Relaxed point defects in Sr4As2O (I4/mmm)

Each is one defect in a periodic cell, named by the atoms that it adds and removes. Nearby atoms may have rearranged, and its site needn't be the most stable one. Unless it was free, the lattice is the bulk crystal's, which may come from another functional.

One O vacancy (As16O7Sr32), loosely relaxed in r2SCAN:
55
Lattice="-9.6951 0 0 0 -9.6951 0 -4.8475 -4.8475 16.3566" pbc="T T T"
Sr -4.853 -7.27 0.007
O -4.846 -4.851 0.002
Sr -2.427 -4.847 0.002
Sr -9.686 -2.438 0.005
Sr -7.26 -0.016 0.006
O -4.847 -0.004 0.001
As -7.271 -7.268 2.223
As -2.431 -7.266 2.226
As -7.256 -2.44 2.225
As -2.429 -2.43 2.226
Sr -4.839 -9.702 2.845
Sr -9.69 -4.861 2.841
Sr -4.848 -4.847 2.832
Sr -9.7 -9.686 2.944
Sr -7.234 -7.253 5.345
Sr -2.458 -7.246 5.346
Sr -2.443 -2.454 5.346
Sr -7.252 -2.444 5.349
As -9.694 -9.696 6.012
As -4.847 -9.695 5.957
As -4.841 -4.852 5.953
As -9.694 -4.846 5.951
Sr -7.267 -9.697 8.164
Sr -2.427 -9.697 8.158
Sr -9.695 -7.27 8.157
O -7.271 -7.273 8.179
Sr -4.847 -7.275 8.193
O -2.423 -7.273 8.178
Sr -12.116 -4.849 8.193
Sr -7.273 -4.849 8.185
Sr -9.694 -2.43 8.169
O -7.27 -2.426 8.178
Sr -4.846 -2.424 8.182
O -2.423 -2.426 8.178
As -4.848 -4.848 10.341
As -9.698 -9.695 10.398
As -4.848 -9.701 10.401
As -9.692 -4.853 10.399
Sr -12.101 -12.097 11.009
Sr -7.285 -12.106 11.009
Sr -12.087 -7.299 11.01
Sr -7.301 -7.292 11.015
Sr -4.842 -4.862 13.397
Sr -9.691 -9.698 13.523
Sr -4.852 -9.683 13.508
Sr -9.7 -4.845 13.507
As -12.112 -12.123 14.13
As -7.282 -12.104 14.127
As -12.108 -7.285 14.129
As -7.269 -7.276 14.131
Sr -9.686 -7.28 16.346
Sr -7.281 -14.533 16.35
Sr -4.856 -12.112 16.353
Sr -12.113 -9.701 16.353
O -4.846 -9.699 16.35

One O vacancy (As16O7Sr32, charge +1, atomic moments summing to 0.2 μB), relaxed in r2SCAN:
55
Lattice="-9.6951 0 0 0 -9.6951 0 -4.8475 -4.8475 16.3566" pbc="T T T"
Sr -4.848 -7.264 0.004
Sr -7.26 -4.851 -0.001
O -4.846 -4.85 0
Sr -2.432 -4.849 -0.001
Sr -9.691 -2.48 0.002
Sr -7.216 -0.006 0
O -4.846 -0.003 -0.001
Sr -2.476 0.001 -0.001
As -7.302 -7.305 2.21
As -2.396 -7.305 2.21
As -7.297 -2.401 2.209
As -2.392 -2.397 2.21
Sr -4.847 -4.846 2.835
Sr -4.846 -9.704 2.865
Sr -9.693 -4.854 2.866
Sr -9.694 -9.695 3.03
Sr -7.246 -7.253 5.359
Sr -2.448 -7.253 5.359
Sr -7.256 -2.445 5.359
Sr -2.439 -2.446 5.36
As -4.845 -4.852 5.937
As -9.694 -9.696 6.024
As -4.846 -9.696 5.953
As -9.694 -4.847 5.953
Sr -4.847 -12.117 8.181
Sr -7.266 -9.698 8.17
Sr -2.427 -9.697 8.17
Sr -9.694 -7.268 8.166
O -7.271 -7.274 8.176
Sr -4.847 -7.279 8.189
O -2.423 -7.274 8.176
Sr -7.275 -4.85 8.184
Sr -12.114 -4.85 8.185
Sr -9.694 -2.43 8.173
O -7.27 -2.426 8.175
O -2.423 -2.426 8.176
As -4.847 -4.85 10.331
As -9.695 -9.696 10.415
As -4.849 -9.701 10.401
As -9.694 -4.851 10.401
Sr -12.101 -12.101 10.992
Sr -7.284 -12.103 10.992
Sr -12.093 -7.295 10.992
Sr -7.294 -7.294 10.993
Sr -4.847 -4.853 13.322
Sr -9.694 -9.701 13.515
Sr -4.847 -9.693 13.487
Sr -9.694 -4.843 13.486
As -12.148 -12.152 14.145
As -7.244 -12.146 14.145
As -12.145 -7.244 14.145
As -7.238 -7.242 14.146
Sr -4.85 -12.068 16.354
O -4.846 -9.698 16.353
Sr -9.692 -7.284 16.351
